Relaxed structures from a DFT study of randomly placed interstitial H atoms in CuAl2 (I4/mcm); 11.9 per 100 lattice sites

They can include metastable forms, forms that only their symmetry keeps from distorting, and reference structures, such as a clean host or a free molecule. Many lattices were held, and may come from another functional. Learned potentials proposed many of the starting structures, and made any amorphous part.

A periodic cell (140 Al, 70 Cu and 25 H atoms), relaxed in PBEsol with the lattice free:
235
Lattice="-12.0138 -6.0001 5.0039 -6.0174 12.0344 -4.9885 -2.9848 -9.0233 -12.4939" pbc="T T T"
Cu -8.989 3.015 -16.284
Al -10.196 1.203 -15.059
Al -7.831 -1.187 -15.013
H -8.945 0.081 -14.944
H -14.946 0.055 -14.743
Cu -9.002 -2.983 -13.769
Cu -11.972 -0.021 -13.767
Cu -8.979 3.028 -13.75
Al -3.922 -6.945 -12.523
H -9.066 -5.915 -12.493
Al -14.039 -5.026 -12.488
Al -7.791 -4.815 -12.524
Al -10.81 -4.174 -12.51
Al -17.043 -3.993 -12.518
Al -4.997 -3.962 -12.492
H -12 -3.002 -12.492
Al -19.004 -2.03 -12.533
Al -6.943 -2.021 -12.465
Al -13.18 -1.827 -12.472
Al -16.209 -1.2 -12.529
Al -9.944 -0.99 -12.464
H -14.999 0.024 -12.529
Al -13.787 1.232 -12.496
Al -10.785 1.802 -12.466
H -12.031 3.009 -12.494
Al -10.192 4.836 -12.49
Al -8.008 0.964 -12.421
Al -6.991 3.965 -12.427
Cu -8.985 -9.005 -11.266
Cu -18.02 -6.003 -11.255
Cu -5.997 -6.008 -11.279
Cu -8.989 -3.005 -11.259
Cu -12.015 -5.978 -11.238
Cu -15.008 -3.01 -11.237
Cu -12.001 -0.006 -11.238
Cu -5.988 -0.017 -11.23
Cu -8.995 3.026 -11.223
Al -10.17 -10.863 -10.061
Al -7.158 -10.179 -10.083
Al -4.817 -7.826 -10.086
Al -8.039 -6.954 -10.053
Al -12.999 -9.994 -9.978
Al -17.031 -8.043 -9.982
Al -11.021 -8.009 -10.015
Al -13.853 -7.151 -10.015
Al -9.983 -5.025 -9.991
Al -3.948 -5.02 -10.038
Al -16.214 -4.801 -9.979
Al -19.228 -4.193 -9.996
Al -12.997 -3.979 -9.971
Al -6.953 -3.962 -10.019
H -17.963 -3.066 -9.986
Al -11.022 -2.028 -10.038
Al -5.023 -2.047 -10.002
Al -16.832 -1.798 -9.972
Al -14.006 -1.011 -9.964
Al -8.041 -0.974 -10.029
Al -20.027 -0.94 -10.029
Al -9.949 0.941 -10.011
Al -6.959 2.049 -10.04
H -12.025 3.017 -10.021
H -15.03 -5.974 -9.877
Al -16.027 1.013 -9.947
Al -13.203 1.81 -9.947
Al -10.83 4.205 -9.934
Al -8.033 5.065 -9.937
H -5.93 -9.069 -9.759
Cu -12.007 -12.013 -8.766
Cu -9.001 -9 -8.767
Cu -5.983 -6.002 -8.781
Cu -8.999 -2.999 -8.765
Cu -6 -0.005 -8.79
Cu -15.011 -8.993 -8.723
Cu -18.014 -6.006 -8.718
Cu -12.022 -5.993 -8.717
Cu -15.01 -3.018 -8.684
Cu -18.037 -0.01 -8.7
Cu -12.006 -0.018 -8.72
Cu -15.031 3.021 -8.67
Cu -9 3.006 -8.742
Cu -6.007 6.02 -8.701
H -12.043 2.956 -7.651
H -11.946 -8.966 -7.563
H -11.942 -2.963 -7.566
Al -6.941 -2.03 -7.592
Al -3.982 -0.968 -7.569
Al -7.826 1.157 -7.575
Al -14.032 -11.04 -7.495
Al -10.816 -10.218 -7.464
Al -7.212 -7.777 -7.496
Al -10.218 -7.218 -7.469
Al -15.997 -6.955 -7.458
H -2.999 -6.012 -7.543
Al -7.786 -4.798 -7.538
Al -10.813 -4.212 -7.46
Al -5.008 -3.953 -7.546
Al -10.195 -1.227 -7.492
H -15.034 0.021 -7.542
Al -10.806 1.809 -7.502
Al -5.019 2.046 -7.544
Al -6.968 3.993 -7.518
Al -8.039 6.97 -7.485
Al -13.196 -7.821 -7.438
H -8.981 -6.034 -7.437
Al -14.052 -5.011 -7.409
Al -17.05 -3.993 -7.399
Al -13.195 -1.844 -7.429
Al -16.227 -1.202 -7.393
Al -13.819 1.199 -7.387
Al -16.82 1.813 -7.419
Al -13.177 4.196 -7.424
Al -9.952 5.038 -7.442
H -9.074 0.034 -7.282
Cu -12.01 -12.035 -6.255
Cu -2.996 -3.026 -6.257
Cu -5.996 0.004 -6.301
Cu -6.012 6.01 -6.255
Cu -9.012 9.025 -6.257
Cu -15.003 -9.008 -6.237
Cu -9.002 -9.003 -6.213
Cu -12.004 -5.998 -6.188
Cu -5.987 -5.989 -6.232
Cu -14.999 -2.99 -6.171
Cu -9.012 -3.02 -6.229
Cu -18.025 0.021 -6.166
Cu -12.019 -0.015 -6.187
Cu -15.033 3.024 -6.164
Cu -8.998 3.02 -6.249
Cu -12.021 6.032 -6.216
Al -4.802 -1.827 -5.066
H -8.953 0.034 -5.078
H -6.016 2.983 -5.058
Al -6.986 8.049 -5.052
Al -12.982 -10.02 -5.024
Al -14.055 -6.957 -4.966
Al -15.973 -5.029 -4.984
Al -3.946 -5.029 -4.985
Al -7.806 -1.216 -5.03
Al -2.023 -0.982 -4.99
Al -3.985 0.985 -5.049
Al -10.202 1.19 -4.956
Al -7.198 1.807 -4.979
Al -11.036 4.019 -4.986
Al -4.848 4.176 -5.013
Al -8.034 5.038 -4.999
Al -14.078 5.084 -4.966
Al -9.942 6.955 -5.006
Al -11.031 -8.047 -4.918
Al -8.052 -6.998 -4.924
Al -9.988 -5.055 -4.893
Al -7.193 -4.215 -4.945
Al -12.967 -3.964 -4.925
H -6.066 -2.944 -4.895
Al -17.07 -2.033 -4.9
Al -11.054 -2.044 -4.897
Al -14.042 -0.949 -4.879
Al -15.984 0.983 -4.859
Al -18.996 2.055 -4.895
Al -12.998 2.063 -4.894
Al -17.059 4.004 -4.929
Cu -14.997 -9.019 -3.76
Cu -5.992 0.009 -3.758
Cu -3.002 3.012 -3.769
Cu -12.026 6.026 -3.759
Cu -6.011 6.032 -3.786
Cu -9.001 9.027 -3.791
Cu -12.009 -6.015 -3.709
Cu -5.997 -6.014 -3.708
Cu -15.019 -2.989 -3.723
Cu -9.016 -2.996 -3.712
Cu -2.992 -3.004 -3.747
Cu -12.014 0.017 -3.693
Cu -15.032 3.03 -3.704
Cu -9.007 3.023 -3.742
H -5.978 -2.962 -2.73
H -2.987 -0.015 -2.677
Al -8.027 6.971 -2.562
Al -10.838 7.84 -2.571
Al -13.822 -10.844 -2.467
H -12.032 -9.078 -2.523
Al -13.169 -7.837 -2.483
Al -9.983 -6.963 -2.457
Al -14.066 -5.019 -2.544
Al -4.84 -4.183 -2.47
Al -11.06 -3.965 -2.51
Al -12.977 -2.028 -2.502
Al -0.958 -2.041 -2.519
Al -4.176 -1.169 -2.469
Al -9.996 -0.974 -2.486
Al -15.966 -0.932 -2.507
Al -14.055 0.989 -2.464
Al -8.027 0.997 -2.47
Al -1.837 1.189 -2.474
Al -17.077 2.071 -2.465
Al -5.037 2.051 -2.521
H -12.01 3.034 -2.538
Al -6.976 4 -2.548
Al -13.193 4.198 -2.49
Al -9.959 5.039 -2.538
Al -3.961 5.038 -2.53
Al -16.012 5.089 -2.496
Al -14.089 7.006 -2.542
Al -8.073 -5.038 -2.438
Al -7.198 -1.83 -2.433
Al -10.846 1.853 -2.426
Cu -15.02 -2.98 -1.268
Cu -15.023 3.017 -1.253
Cu -3.012 3.016 -1.266
Cu -12.004 6.018 -1.273
Cu -11.995 -6.014 -1.236
Cu -9.037 -3.021 -1.228
Cu -12.043 0.008 -1.221
Cu -5.997 0.023 -1.249
Cu -9.017 3.04 -1.246
Al -13.206 -4.187 -0.056
Al -2.045 -0.955 -0.077
Al -17.059 4.002 -0.077
Al -9.992 -5.034 0.01
Al -6.988 -3.976 0
Al -5.058 -2.052 -0.019
Al -10.874 -1.827 0.001
Al -8.064 -0.956 0
Al -14.044 -0.941 0.007
Al -15.97 0.998 -0.045
Al -10.002 1.001 0.028
Al -3.975 0.982 -0.02
Al -7.177 1.84 0.002
Al -12.993 2.062 0.019
H -12.044 -3.002 0.13
Cu -12.01 -5.988 1.249
Cu -9.032 -3.013 1.241
Cu -12.044 0.018 1.267
Al -11.034 -3.949 2.524
Al -12.982 -1.989 2.533
Cu -12.018 -6.003 3.722

A periodic cell (140 Al, 70 Cu and 25 H atoms), relaxed in PBEsol with the lattice free:
235
Lattice="-3.0007 -3.0201 -12.4971 -2.9821 -15.0274 2.4773 -14.9974 3.026 2.4967" pbc="T T T"
Cu -5.986 -6.034 -11.259
Cu -9.006 -3.005 -11.243
Cu -3.003 -3.037 -11.23
H -5.972 -15.122 -10.082
H -6.029 -3.017 -10.14
Al -13.831 -1.179 -10.082
Al -7.235 -16.265 -10.001
Al -8.032 -13.004 -9.971
Al -9.975 -11.048 -9.955
Al -7.189 -10.236 -10.016
Al -11.025 -8.057 -9.969
Al -4.795 -7.848 -10.021
Al -7.793 -7.254 -10.024
Al -3.938 -5.049 -9.98
Al -10.166 -4.863 -10.034
Al -7.195 -4.226 -9.987
Al -12.977 -3.985 -9.985
Al -11.008 -2.005 -9.99
H -8.896 -5.974 -9.887
H -6.066 -8.971 -9.847
Cu -12.001 -12.042 -8.755
Cu -6.01 -12.042 -8.752
Cu -14.982 -9.034 -8.757
Cu -18 -6 -8.766
Cu -15.011 -2.991 -8.782
Cu -8.997 -15.019 -8.729
Cu -9.003 -9.029 -8.721
Cu -11.988 -6.016 -8.746
Cu -5.987 -6.025 -8.732
Cu -9.006 -3.016 -8.735
Cu -2.989 -3.031 -8.728
H -6.008 -3.024 -7.898
H -5.974 -9.015 -7.691
Al -16.171 -13.208 -7.564
Al -17.017 -9.96 -7.569
Al -12.93 -8.054 -7.551
Al -18.94 -8.031 -7.552
Al -15.952 -6.973 -7.55
Al -14.051 -5.036 -7.584
Al -17.013 -3.949 -7.552
Al -11.037 -15.984 -7.459
H -17.925 -14.939 -7.532
Al -12.942 -14.066 -7.522
Al -6.958 -14.03 -7.469
Al -19.196 -13.832 -7.492
Al -9.956 -12.99 -7.467
Al -8.032 -11.067 -7.459
Al -13.823 -10.867 -7.536
Al -19.836 -10.834 -7.511
Al -4.808 -10.208 -7.53
Al -11.001 -9.998 -7.504
Al -9.97 -7.005 -7.459
Al -3.962 -6.992 -7.479
Al -10.851 -4.162 -7.489
Al -4.842 -4.167 -7.451
Al -7.14 -1.853 -7.456
Al -13.207 -1.788 -7.537
Al -15.999 -0.961 -7.5
Al -9.975 -0.961 -7.544
Al -7.82 -16.872 -7.443
Al -7.159 -7.858 -7.423
Al -8.02 -5.046 -7.42
H -15.004 -12.032 -7.306
H -12.027 -2.974 -7.305
Cu -14.987 -15.017 -6.292
Cu -17.991 -12.014 -6.274
Cu -11.973 -12.014 -6.258
Cu -5.992 -12.006 -6.253
Cu -14.986 -9.004 -6.29
Cu -17.975 -6.004 -6.285
Cu -12.008 -6.026 -6.276
Cu -15.018 -3.004 -6.273
Cu -8.994 -2.99 -6.255
Cu -8.989 -15.014 -6.244
Cu -8.991 -9.045 -6.23
Cu -5.972 -6.021 -6.23
Cu -2.996 -3.008 -6.244
Cu -11.997 0.029 -6.24
H -14.994 -12.018 -5.151
Al -8.033 -12.968 -5.057
Al -16.991 -8.007 -5.054
H -14.918 -5.931 -5.05
Al -6.958 -3.974 -5.051
Al -5.038 -2.039 -5.051
Al -6.943 -15.967 -5.002
Al -17.016 -14.013 -4.991
Al -11.006 -14.036 -5.023
Al -5.033 -14.044 -5.042
Al -13.805 -13.189 -5.008
Al -19.993 -12.97 -4.977
Al -9.954 -11.051 -5.001
Al -16.168 -10.822 -5.043
Al -4.149 -10.849 -4.957
Al -18.969 -9.988 -5.008
Al -12.941 -10.007 -5.005
Al -6.979 -9.981 -4.979
Al -11.014 -8.076 -5.048
Al -5.014 -8.025 -4.977
Al -13.816 -7.22 -5.02
Al -8.036 -6.973 -4.984
Al -3.931 -5.075 -4.998
Al -9.956 -5.044 -5.045
Al -16.194 -4.818 -5.013
Al -13.22 -4.241 -5.014
H -12.071 -2.971 -4.964
Al -17.022 -2.022 -4.994
Al -10.806 -1.818 -5.007
Al -13.795 -1.206 -4.983
Al -1.829 -1.181 -4.994
Al -8.03 -0.928 -5.009
H -14.976 -0.028 -4.981
Cu -8.98 -15.01 -3.781
Cu -17.959 -12.004 -3.755
Cu -11.976 -12.005 -3.765
Cu -5.99 -12.028 -3.779
Cu -14.985 -9.013 -3.769
Cu -8.992 -9.019 -3.76
Cu -2.981 -9.026 -3.752
Cu -17.985 -6.004 -3.765
Cu -11.989 -6.03 -3.771
Cu -5.996 -6.02 -3.758
Cu -8.987 -3 -3.769
Cu -2.999 -3.023 -3.758
Cu -15.008 -2.999 -3.732
Cu -11.996 0.013 -3.725
H -18.008 -9.023 -2.731
Al -19.121 -13.862 -2.553
Al -7.141 -13.855 -2.567
Al -3.93 -12.976 -2.574
Al -12.942 -14.024 -2.491
Al -15.925 -12.998 -2.482
Al -9.969 -12.971 -2.531
Al -13.99 -11.045 -2.492
Al -8.028 -11.024 -2.52
Al -16.81 -10.165 -2.462
Al -11.032 -10.001 -2.511
Al -5.043 -9.96 -2.521
Al -12.977 -8.057 -2.509
Al -6.96 -8.05 -2.534
Al -10.167 -7.209 -2.523
Al -15.955 -6.973 -2.517
Al -3.972 -7.005 -2.503
Al -14.044 -5.055 -2.493
Al -2.011 -5.045 -2.487
Al -7.776 -4.802 -2.515
Al -10.785 -4.218 -2.53
Al -4.796 -4.212 -2.512
Al -17.018 -3.979 -2.5
H -11.988 -3.037 -2.546
H -5.978 -2.988 -2.482
Al -0.938 -2.061 -2.505
Al -7.192 -1.792 -2.516
Al -4.178 -1.187 -2.519
Al -15.986 -0.993 -2.465
Al -9.975 -0.943 -2.495
Al -14.01 0.996 -2.472
H -9.046 -5.929 -2.407
Al -13.163 -1.836 -2.436
H -5.989 -15.036 -2.238
Cu -8.986 -15.02 -1.306
Cu -17.987 -12.011 -1.272
Cu -11.98 -12.013 -1.285
Cu -5.982 -12.008 -1.305
Cu -14.986 -9.001 -1.263
Cu -8.996 -9.012 -1.275
Cu -2.977 -9.028 -1.261
Cu -5.994 -6.02 -1.257
Cu -2.985 -3.013 -1.265
Cu -6.002 0.018 -1.277
Cu -11.988 -6.023 -1.245
Cu -15.004 -2.999 -1.223
Cu -8.984 -2.992 -1.242
Cu -11.991 0.012 -1.243
H -8.998 -5.985 -0.248
H -11.959 -3.075 -0.222
Al -11.031 -14.031 -0.083
Al -4.794 -13.831 -0.083
Al -8.031 -12.969 -0.083
Al -9.941 -11.045 -0.068
Al -6.978 -9.993 -0.072
Al -5.02 -8.031 -0.05
Al -9.967 0.991 -0.068
Al -14.003 -12.99 -0.039
Al -15.922 -11.061 -0.033
Al -4.151 -10.834 -0.045
Al -12.93 -9.996 -0.04
Al -11.003 -8.062 0.036
Al -17.019 -8.032 -0.025
Al -13.805 -7.205 -0.01
Al -7.843 -7.169 0.015
Al -2.031 -6.977 0.013
H -14.907 -5.928 0.018
Al -3.958 -5.047 -0.034
Al -16.182 -4.825 0.008
Al -13.201 -4.209 0.029
Al -6.947 -3.963 0.044
Al -0.946 -3.998 -0.049
Al -5.032 -2.035 -0.011
Al -10.84 -1.824 0.025
Al -1.831 -1.199 -0.008
Al -8.021 -0.966 -0.009
Al -14.049 -0.944 0.035
H -2.952 0.099 -0.03
H -5.993 -15.005 0.055
Al -10.169 -4.827 0.072
H -3.078 -12.122 0.24
Cu -17.969 -12.011 1.207
Cu -11.964 -12.005 1.179
Cu -6.008 -11.99 1.214
Cu -14.985 -8.985 1.217
Cu -8.992 -9.015 1.229
Cu -3 -9.008 1.235
Cu -6.017 -6.009 1.249
Cu -12.012 0.014 1.23
Cu -11.989 -6.009 1.275
Cu -14.974 -2.995 1.267
Cu -8.997 -3.007 1.27
Al -10.182 -13.195 2.45
Al -15.933 -12.997 2.436
Al -13.975 -11.035 2.378
Al -16.791 -10.168 2.406
Al -11.01 -9.978 2.431
Al -7.225 -13.791 2.48
H -8.892 -12.103 2.484
Al -7.81 -10.798 2.486
Al -12.939 -8.047 2.5
Al -15.957 -6.964 2.482
Al -9.947 -6.98 2.481
Al -12.969 -2.009 2.517
Al -14.009 0.986 2.487
Al -14.021 -5.027 2.577
Al -11.032 -3.966 2.576
Cu -17.959 -12.024 3.709
Cu -11.968 -11.99 3.681
Cu -14.979 -8.999 3.706

A periodic cell (140 Al, 70 Cu and 25 H atoms), relaxed in PBEsol with the lattice free:
235
Lattice="12.0441 -6.0393 0.0012 -2.9873 -9.0142 12.4679 -2.9887 -9.0116 -12.4666" pbc="T T T"
Cu -2.971 -9.022 -11.223
Al 7.008 -14.063 -10.008
Al 4.015 -12.988 -10.023
Al 2.073 -11.05 -9.986
Al -0.933 -9.981 -9.991
Cu 3.037 -15.053 -8.78
Cu 9.056 -15.044 -8.772
Cu 0.033 -12.02 -8.771
Cu 6.04 -12.039 -8.745
Cu 3.031 -9.034 -8.732
Al -1.994 -11.078 -7.571
Al 7.269 -16.253 -7.536
H 6.01 -15.11 -7.478
Al -0.938 -14.07 -7.509
Al 4.87 -13.86 -7.512
Al 2.06 -12.978 -7.518
Al 8.089 -13.031 -7.503
Al 3.98 -11.055 -7.52
Al 7.202 -10.203 -7.497
Al 0.988 -9.994 -7.528
Al -0.954 -8.048 -7.52
Cu 6.064 -18.063 -6.274
Cu 3.031 -15.041 -6.269
Cu 0.032 -12.022 -6.279
Cu 6.038 -12.04 -6.258
Cu -2.977 -9.004 -6.292
Cu 3.005 -9.038 -6.238
Cu 0.003 -6.019 -6.232
Al 7.006 -14.049 -5.051
Al -1.173 -10.205 -5.08
H 6.027 -8.998 -5.118
Al -2.042 -6.966 -5.082
Al 7.049 -20.082 -5.022
H 3.003 -18.094 -4.977
Al 7.849 -16.859 -5.005
Al 1.844 -16.833 -4.988
Al 5.06 -16.001 -4.999
H 0.005 -15.046 -4.997
Al 1.221 -13.847 -5.004
Al -1.792 -13.231 -4.998
Al 4.013 -13.006 -5.006
Al 2.067 -11.064 -5.04
Al 8.089 -11.087 -5
Al 4.874 -10.202 -4.982
Al 1.162 -7.871 -5.013
Al -0.957 -3.96 -4.995
H -2.931 -11.974 -4.878
Al 3.997 -6.992 -4.929
H 0.009 -9.057 -4.775
Cu 9.051 -15.028 -3.769
Cu 0.008 -6.005 -3.759
Cu 6.057 -18.059 -3.721
Cu -2.976 -15.033 -3.705
Cu 3.037 -15.037 -3.733
Cu 0.037 -12.034 -3.749
Cu 6.056 -12.022 -3.746
Cu 3.041 -9.026 -3.741
Cu 9.029 -9.044 -3.733
H 3.095 -18.085 -2.658
H -3.015 -11.957 -2.613
H 6.048 -21.046 -2.535
Al 4.233 -16.845 -2.454
H 6.066 -15.066 -2.527
Al 4.86 -13.854 -2.489
Al 7.83 -13.247 -2.492
Al 2.054 -13.012 -2.489
H 9.073 -12.103 -2.508
Al 4.015 -11.058 -2.461
Al 10.212 -10.854 -2.51
Al -1.76 -10.806 -2.485
Al 1.221 -10.199 -2.497
Al 6.991 -10.015 -2.462
H -0.053 -9.059 -2.49
Al 5.058 -8.072 -2.465
Al 11.094 -8.056 -2.49
Al -1.2 -7.787 -2.508
Al 2.07 -6.975 -2.52
Al 0.987 -3.946 -2.507
Al 4.843 -19.85 -2.414
Al 1.854 -19.222 -2.391
Al -1.977 -17.08 -2.426
Al 7.271 -16.268 -2.428
Al -4.79 -16.214 -2.411
Al 0.991 -15.994 -2.436
Al -0.93 -14.079 -2.434
Al -4.152 -13.217 -2.445
Al 7.869 -7.2 -2.448
Al 3.986 -5.056 -2.448
Cu 0.002 -5.996 -1.27
Cu 3.062 -21.061 -1.18
Cu 6.052 -18.066 -1.179
Cu 0.048 -18.037 -1.188
Cu 3.044 -15.05 -1.218
Cu -2.985 -15.021 -1.184
Cu 9.052 -15.037 -1.21
Cu 0.022 -12.033 -1.223
Cu 6.049 -12.034 -1.231
Cu 3.04 -9.035 -1.25
Cu 9.041 -9.043 -1.249
Cu 6.043 -6.017 -1.237
Cu 3.016 -3.002 -1.24
H 0.015 -9.02 -0.191
Al 1.196 -7.837 -0.052
Al 4.012 -6.978 -0.055
Al 2.061 -5.032 -0.101
Al -2.008 -19.021 0.022
Al 2.085 -17.076 0.012
Al -1.142 -16.206 0.031
Al 1.215 -13.858 0.005
Al -2.02 -13.013 0.015
Al 4.012 -12.978 0.011
Al 8.085 -11.085 0.019
Al 2.079 -11.05 0.043
Al 5.07 -9.995 -0.016
Al 6.989 -8.076 0.018
Al 9.993 -6.989 -0.035
Al 8.068 -5.058 0.034
Al -0.961 -3.969 -0.014
Al 5.064 -3.976 -0.048
Al 0.98 -2.036 -0.038
Al 5.096 -22.032 0.098
Al 1.01 -20.09 0.084
Al 7.017 -20.109 0.11
Al 4.002 -18.998 0.111
Al -3.947 -17.088 0.083
Al 8.098 -17.132 0.063
Al 5.084 -16.02 0.075
Al 7.02 -14.07 0.057
Al -1.155 -10.19 0.085
Al -2.036 -6.97 0.072
H 0.033 -15.027 0.202
Cu 6.035 -12.029 1.232
Cu 3.028 -9.011 1.218
Cu 9.047 -9.045 1.197
Cu 0.017 -6.008 1.207
Cu 6.01 -6.022 1.211
Cu 3.008 -3.016 1.214
Cu 3.054 -21.053 1.272
Cu 0.026 -18.058 1.27
Cu 6.051 -18.063 1.287
Cu -2.983 -15.048 1.291
Cu 3.052 -15.031 1.261
Cu 9.049 -15.045 1.273
Cu 0.046 -12.019 1.272
H 0.037 -15.039 2.432
Al 3.974 -11.055 2.414
Al 10.007 -11.089 2.427
Al 6.992 -9.983 2.378
Al 5.063 -8.061 2.435
Al 10.885 -7.89 2.397
Al 8.049 -6.992 2.38
Al 5.099 -20.101 2.486
Al 2.108 -19.016 2.479
Al 4.037 -17.083 2.489
Al 1.224 -16.223 2.478
Al 7.226 -16.226 2.491
Al -5.017 -15.992 2.51
H 6.04 -15.052 2.5
Al -1.15 -13.855 2.493
Al 4.871 -13.86 2.501
Al -3.962 -13.004 2.495
Al 2.057 -12.985 2.544
Al 8.079 -13.007 2.456
Al -2.009 -11.045 2.546
Al 0.981 -10.01 2.517
Al -0.971 -8.063 2.465
Al 1.83 -7.217 2.5
H 2.972 -5.982 2.452
Al 4.212 -4.845 2.459
Al 1.199 -4.201 2.451
H 0.027 -3.018 2.538
Al -2.025 -17.091 2.555
Cu 9.041 -15.046 3.749
Cu 6.054 -12.04 3.694
Cu 3.048 -9.024 3.692
Cu 9.043 -9.049 3.665
Cu -0.006 -5.997 3.7
Cu 6.055 -18.054 3.757
Cu -2.99 -15.019 3.759
Cu 3.05 -15.045 3.751
Cu 0.018 -12.032 3.762
H -2.989 -12.015 4.922
Al 2.036 -11.06 4.923
Al 7.868 -10.864 4.884
Al 4.853 -10.194 4.896
Al 0.994 -8.072 4.944
Al 7.228 -7.831 4.926
Al -1.824 -7.169 4.921
Al 3.987 -6.991 4.924
Al 7.031 -20.113 5.007
Al 1.856 -16.857 5.027
Al -0.951 -16.015 4.979
Al 5.083 -15.98 4.996
Al 7.001 -14.064 5.01
Al 1.013 -14.047 5
Al 3.991 -13.017 4.999
Al -0.935 -9.999 4.98
Al -0.95 -4.006 4.957
H 3.051 -18.028 5.144
Al 7.879 -16.872 5.055
Al -1.81 -13.192 5.061
H 9.03 -12.044 5.118
H 6.092 -9.063 5.164
Cu 6.063 -18.068 6.243
Cu 6.032 -12.042 6.2
Cu -2.965 -9.021 6.24
Cu 3.019 -9.028 6.204
Cu 0.013 -6.014 6.21
Cu 3.036 -15.015 6.257
Cu 0.017 -12.009 6.266
Al 8.052 -13.044 7.446
Al 4.244 -16.85 7.468
Al 7.038 -16.002 7.518
Al -0.932 -14.062 7.549
Al 5.093 -14.054 7.454
Al 1.878 -13.2 7.518
H 3.029 -11.965 7.468
Al -2.012 -11.043 7.537
Al 4.27 -10.815 7.484
Al 7.264 -10.251 7.47
Al 1.214 -10.225 7.502
H 0.097 -8.946 7.493
Al -1.193 -7.831 7.489
Al 1.793 -7.252 7.492
Cu 3.054 -15.026 8.758
Cu 6.024 -12.062 8.759
Cu 0.035 -12.016 8.761
Cu -2.985 -9.021 8.757
Cu 3.024 -9.03 8.772
H 6.078 -15.046 9.919
Al 7.243 -13.852 10.012
Al 4.004 -13.02 10.031
Al -0.936 -10.007 10.011
Al 2.058 -11.08 10.069
Cu 9.053 -15.056 11.259
